Relaxed structures from a DFT study of cyclo[CH2CH2CH2CH2CH] adsorbed on Si-terminated TiSi(210) (axes b < c < a)

They can include metastable forms and reference structures, such as a clean host or a free molecule. Learned potentials proposed many of the starting structures, and made any amorphous part.

A slab (C5H9Si32Ti32), relaxed in rev-vdW-DF2 with the first 36 atoms held:
78
Lattice="10.9641 0 0 -4.5495 8.8918 0 0 0 27.5" pbc="T T F"
Si -0.157 1.901 6
Si 4.657 3.206 6
Si -2.432 6.347 6
Si 2.382 7.652 6
Ti 2.087 3.151 6.142
Ti 6.984 4.295 6.142
Ti -0.188 7.597 6.142
Ti 4.709 8.741 6.142
Ti 1.447 0.019 6.636
Ti 6.344 1.162 6.636
Ti -0.828 4.465 6.636
Ti 4.069 5.608 6.636
Si 3.774 1.107 6.778
Si 8.588 2.413 6.778
Si 1.499 5.553 6.778
Si 6.313 6.859 6.778
Si 8.401 0.67 8.426
Si 2.251 1.975 8.426
Si 6.126 5.116 8.426
Si -0.024 6.421 8.426
Ti -0.319 1.92 8.568
Ti 4.578 3.064 8.568
Ti -2.594 6.366 8.568
Ti 2.303 7.51 8.568
Ti 7.73 3.234 9.062
Ti 1.663 4.377 9.062
Ti 5.455 7.68 9.062
Ti -0.612 8.823 9.062
Si 6.182 1.181 9.204
Si -0.907 4.322 9.204
Si 3.907 5.627 9.204
Si -3.182 8.768 9.204
Si -0.155 0.744 10.852
Si 3.72 3.885 10.852
Si -2.43 5.19 10.852
Si 1.445 8.331 10.852
Ti 8.227 0.701 11.033
Ti 2.174 1.816 11.04
Ti 5.954 5.138 11.029
Ti -0.098 6.263 11.047
Ti 5.311 1.998 11.509
Ti -0.756 3.14 11.514
Ti 3.053 6.433 11.527
Ti -3.024 7.587 11.509
Si 7.612 3.141 11.627
Si 1.517 4.333 11.629
Si 5.349 7.577 11.619
Si -0.757 8.782 11.626
Ti -0.225 0.625 13.35
Ti 3.575 3.866 13.338
Ti -2.502 5.071 13.357
Ti 1.297 8.37 13.353
Si 3.881 8.396 13.437
Si 1.292 2.711 13.533
Si 6.16 3.926 13.516
Si -0.976 7.163 13.541
Ti 2.929 0.813 13.767
Ti 7.848 1.912 13.773
Ti 0.637 5.246 13.768
Ti 5.562 6.362 13.787
Si 5.225 1.828 14.183
Si -0.952 3.176 14.196
Si 2.93 6.305 14.218
Si -3.228 7.617 14.191
H 5.145 6.168 15.79
C 4.017 6.187 15.887
H 3.509 4.007 16.002
H 3.59 8.296 16.428
C 3.584 4.91 16.638
H 1.413 5.038 16.587
C 3.646 7.299 16.889
H 1.463 7.331 16.985
C 2.24 5.297 17.276
H 4.335 4.681 17.417
C 2.303 6.835 17.495
H 4.428 7.343 17.669
H 2.052 4.739 18.204
H 2.236 7.102 18.559

A slab (C5H9Si32Ti32), relaxed in rev-vdW-DF2 with the first 36 atoms held:
78
Lattice="10.9641 0 0 -4.5495 8.8918 0 0 0 27.5" pbc="T T F"
Si -0.157 1.901 6
Si 4.657 3.206 6
Si -2.432 6.347 6
Si 2.382 7.652 6
Ti 2.087 3.151 6.142
Ti 6.984 4.295 6.142
Ti -0.188 7.597 6.142
Ti 4.709 8.741 6.142
Ti 1.447 0.019 6.636
Ti 6.344 1.162 6.636
Ti -0.828 4.465 6.636
Ti 4.069 5.608 6.636
Si 3.774 1.107 6.778
Si 8.588 2.413 6.778
Si 1.499 5.553 6.778
Si 6.313 6.859 6.778
Si 8.401 0.67 8.426
Si 2.251 1.975 8.426
Si 6.126 5.116 8.426
Si -0.024 6.421 8.426
Ti -0.319 1.92 8.568
Ti 4.578 3.064 8.568
Ti -2.594 6.366 8.568
Ti 2.303 7.51 8.568
Ti 7.73 3.234 9.062
Ti 1.663 4.377 9.062
Ti 5.455 7.68 9.062
Ti -0.612 8.823 9.062
Si 6.182 1.181 9.204
Si -0.907 4.322 9.204
Si 3.907 5.627 9.204
Si -3.182 8.768 9.204
Si -0.155 0.744 10.852
Si 3.72 3.885 10.852
Si -2.43 5.19 10.852
Si 1.445 8.331 10.852
Ti 8.229 0.692 11.029
Ti 2.177 1.817 11.047
Ti 5.952 5.147 11.031
Ti -0.101 6.261 11.039
Ti 5.329 1.986 11.539
Ti -0.75 3.141 11.508
Ti 3.036 6.444 11.508
Ti -3.031 7.586 11.514
Si 7.623 3.132 11.616
Si 1.518 4.335 11.627
Si 5.338 7.585 11.626
Si -0.757 8.778 11.629
Ti -2.501 5.069 13.348
Ti 1.299 8.311 13.335
Ti -0.228 0.623 13.356
Ti 3.573 3.916 13.357
Si 6.153 3.945 13.43
Si 1.296 2.714 13.539
Si -0.984 7.155 13.532
Si 3.885 8.369 13.515
Ti 2.914 0.799 13.769
Ti 7.834 1.911 13.781
Ti 0.653 5.257 13.768
Ti 5.574 6.354 13.771
Si -0.956 3.169 14.188
Si 2.95 6.272 14.183
Si -3.228 7.621 14.194
Si 5.208 1.848 14.257
H 7.456 1.613 15.751
C 6.338 1.775 15.889
H 1.758 8.495 16.341
H 5.312 3.577 16.636
H 7.072 3.68 16.694
H 4.843 0.489 16.834
C 5.943 0.557 16.759
C 6.224 2.997 16.848
H 7.634 0.771 18.093
C 6.54 0.911 18.124
C 6.192 2.402 18.282
H 5.18 2.5 18.704
H 6.147 0.289 18.941
H 6.879 2.924 18.962

A slab (C5H9Si32Ti32), relaxed in rev-vdW-DF2 with the first 36 atoms held:
78
Lattice="10.9641 0 0 -4.5495 8.8918 0 0 0 27.5" pbc="T T F"
Si -0.157 1.901 6
Si 4.657 3.206 6
Si -2.432 6.347 6
Si 2.382 7.652 6
Ti 2.087 3.151 6.142
Ti 6.984 4.295 6.142
Ti -0.188 7.597 6.142
Ti 4.709 8.741 6.142
Ti 1.447 0.019 6.636
Ti 6.344 1.162 6.636
Ti -0.828 4.465 6.636
Ti 4.069 5.608 6.636
Si 3.774 1.107 6.778
Si 8.588 2.413 6.778
Si 1.499 5.553 6.778
Si 6.313 6.859 6.778
Si 8.401 0.67 8.426
Si 2.251 1.975 8.426
Si 6.126 5.116 8.426
Si -0.024 6.421 8.426
Ti -0.319 1.92 8.568
Ti 4.578 3.064 8.568
Ti -2.594 6.366 8.568
Ti 2.303 7.51 8.568
Ti 7.73 3.234 9.062
Ti 1.663 4.377 9.062
Ti 5.455 7.68 9.062
Ti -0.612 8.823 9.062
Si 6.182 1.181 9.204
Si -0.907 4.322 9.204
Si 3.907 5.627 9.204
Si -3.182 8.768 9.204
Si -0.155 0.744 10.852
Si 3.72 3.885 10.852
Si -2.43 5.19 10.852
Si 1.445 8.331 10.852
Ti 8.227 0.701 11.031
Ti 2.174 1.816 11.039
Ti 5.954 5.138 11.029
Ti -0.098 6.263 11.047
Ti 5.311 1.998 11.508
Ti -0.756 3.14 11.514
Ti 3.054 6.432 11.539
Ti -3.025 7.587 11.508
Si 7.612 3.14 11.626
Si 1.518 4.333 11.629
Si 5.349 7.578 11.616
Si -0.756 8.781 11.627
Ti -0.226 0.623 13.347
Ti 3.574 3.866 13.335
Ti -2.503 5.069 13.356
Ti 1.298 8.363 13.357
Si 3.878 8.391 13.429
Si 1.291 2.709 13.532
Si 6.16 3.923 13.516
Si -0.978 7.16 13.539
Ti 2.928 0.812 13.768
Ti 7.849 1.908 13.771
Ti 0.64 5.245 13.77
Ti 5.56 6.357 13.781
Si 5.224 1.826 14.183
Si -0.952 3.176 14.194
Si -3.23 7.616 14.188
Si 2.935 6.295 14.258
H 5.184 6.074 15.753
C 4.066 6.235 15.891
H 4.024 4.065 16.353
H 3.016 8.011 16.652
H 4.773 8.167 16.656
C 3.674 5.024 16.771
C 3.95 7.46 16.841
H 2.575 4.968 16.863
H 5.388 5.222 18.075
C 4.297 5.379 18.124
C 3.975 6.877 18.282
H 2.986 6.995 18.75
H 4.702 7.394 18.924
H 3.91 4.768 18.951

A slab (C5H9Si32Ti32), relaxed in rev-vdW-DF2 with the first 36 atoms held:
78
Lattice="10.9641 0 0 -4.5495 8.8918 0 0 0 27.5" pbc="T T F"
Si -0.157 1.901 6
Si 4.657 3.206 6
Si -2.432 6.347 6
Si 2.382 7.652 6
Ti 2.087 3.151 6.142
Ti 6.984 4.295 6.142
Ti -0.188 7.597 6.142
Ti 4.709 8.741 6.142
Ti 1.447 0.019 6.636
Ti 6.344 1.162 6.636
Ti -0.828 4.465 6.636
Ti 4.069 5.608 6.636
Si 3.774 1.107 6.778
Si 8.588 2.413 6.778
Si 1.499 5.553 6.778
Si 6.313 6.859 6.778
Si 8.401 0.67 8.426
Si 2.251 1.975 8.426
Si 6.126 5.116 8.426
Si -0.024 6.421 8.426
Ti -0.319 1.92 8.568
Ti 4.578 3.064 8.568
Ti -2.594 6.366 8.568
Ti 2.303 7.51 8.568
Ti 7.73 3.234 9.062
Ti 1.663 4.377 9.062
Ti 5.455 7.68 9.062
Ti -0.612 8.823 9.062
Si 6.182 1.181 9.204
Si -0.907 4.322 9.204
Si 3.907 5.627 9.204
Si -3.182 8.768 9.204
Si -0.155 0.744 10.852
Si 3.72 3.885 10.852
Si -2.43 5.19 10.852
Si 1.445 8.331 10.852
Ti 8.226 0.707 11.032
Ti 2.175 1.815 11.035
Ti 5.952 5.151 11.041
Ti -0.103 6.269 11.042
Ti 5.315 1.999 11.507
Ti -0.767 3.122 11.533
Ti 3.045 6.443 11.513
Ti -3.023 7.584 11.511
Si 7.602 3.145 11.631
Si 1.512 4.344 11.62
Si 5.345 7.592 11.624
Si -0.757 8.788 11.625
Ti 1.31 8.365 13.348
Ti -0.234 0.649 13.365
Ti 3.605 3.93 13.353
Ti -2.511 5.095 13.355
Si 1.342 2.736 13.482
Si 6.182 3.927 13.534
Si -0.969 7.176 13.53
Si 3.883 8.363 13.468
Ti 2.948 0.829 13.766
Ti 7.896 1.921 13.794
Ti 0.699 5.305 13.759
Ti 5.597 6.361 13.765
Si 5.24 1.84 14.173
Si -0.909 3.288 14.182
Si 2.981 6.292 14.2
Si -3.214 7.648 14.19
H 10.317 0.82 15.392
C 9.94 1.86 15.618
H 7.606 1.708 15.799
C 8.582 1.741 16.36
H 0.849 2.763 16.425
C -0.12 2.381 16.777
H 8.572 0.773 16.892
H 7.885 3.73 16.94
H -0.854 4.409 17.014
C 8.529 2.934 17.343
H 0.081 1.522 17.444
C -0.975 3.427 17.499
H 8.091 2.618 18.301
H -0.677 3.543 18.55

A slab (C5H9Si32Ti32), relaxed in rev-vdW-DF2 with the first 36 atoms held:
78
Lattice="10.9641 0 0 -4.5495 8.8918 0 0 0 27.5" pbc="T T F"
Si -0.157 1.901 6
Si 4.657 3.206 6
Si -2.432 6.347 6
Si 2.382 7.652 6
Ti 2.087 3.151 6.142
Ti 6.984 4.295 6.142
Ti -0.188 7.597 6.142
Ti 4.709 8.741 6.142
Ti 1.447 0.019 6.636
Ti 6.344 1.162 6.636
Ti -0.828 4.465 6.636
Ti 4.069 5.608 6.636
Si 3.774 1.107 6.778
Si 8.588 2.413 6.778
Si 1.499 5.553 6.778
Si 6.313 6.859 6.778
Si 8.401 0.67 8.426
Si 2.251 1.975 8.426
Si 6.126 5.116 8.426
Si -0.024 6.421 8.426
Ti -0.319 1.92 8.568
Ti 4.578 3.064 8.568
Ti -2.594 6.366 8.568
Ti 2.303 7.51 8.568
Ti 7.73 3.234 9.062
Ti 1.663 4.377 9.062
Ti 5.455 7.68 9.062
Ti -0.612 8.823 9.062
Si 6.182 1.181 9.204
Si -0.907 4.322 9.204
Si 3.907 5.627 9.204
Si -3.182 8.768 9.204
Si -0.155 0.744 10.852
Si 3.72 3.885 10.852
Si -2.43 5.19 10.852
Si 1.445 8.331 10.852
Ti 8.227 0.694 11.032
Ti 2.17 1.827 11.034
Ti 5.961 5.136 11.047
Ti -0.106 6.275 11.035
Ti 5.329 2.006 11.499
Ti -0.738 3.143 11.494
Ti 3.044 6.449 11.495
Ti -3.025 7.588 11.514
Si 1.519 4.357 11.616
Si 5.338 7.591 11.626
Si -0.757 8.798 11.622
Si 7.645 3.117 11.708
Ti -0.191 0.645 13.346
Ti 3.591 3.951 13.345
Ti 1.307 8.381 13.349
Ti -2.492 5.115 13.358
Si 1.317 2.749 13.512
Si 6.177 3.939 13.528
Si -0.968 7.188 13.533
Si 3.913 8.39 13.516
Ti 2.913 0.833 13.757
Ti 0.667 5.292 13.756
Ti 5.585 6.365 13.765
Ti 7.848 1.882 14.045
Si 5.164 1.878 14.141
Si -0.917 3.229 14.132
Si 2.966 6.317 14.175
Si -3.214 7.636 14.196
H 7.736 2.989 15.685
C 7.864 0.755 16.013
H 6.953 0.147 16.07
H 5.06 8.293 16.227
H -0.405 1.644 16.418
C 7.682 2.172 16.508
C 9.03 0.149 16.796
H 6.686 2.373 16.931
C 9.878 1.347 17.234
H -1.707 3.469 17.381
C 8.844 2.454 17.492
H 4.084 8.518 17.687
H -0.463 1.135 18.115
H 8.449 2.368 18.517
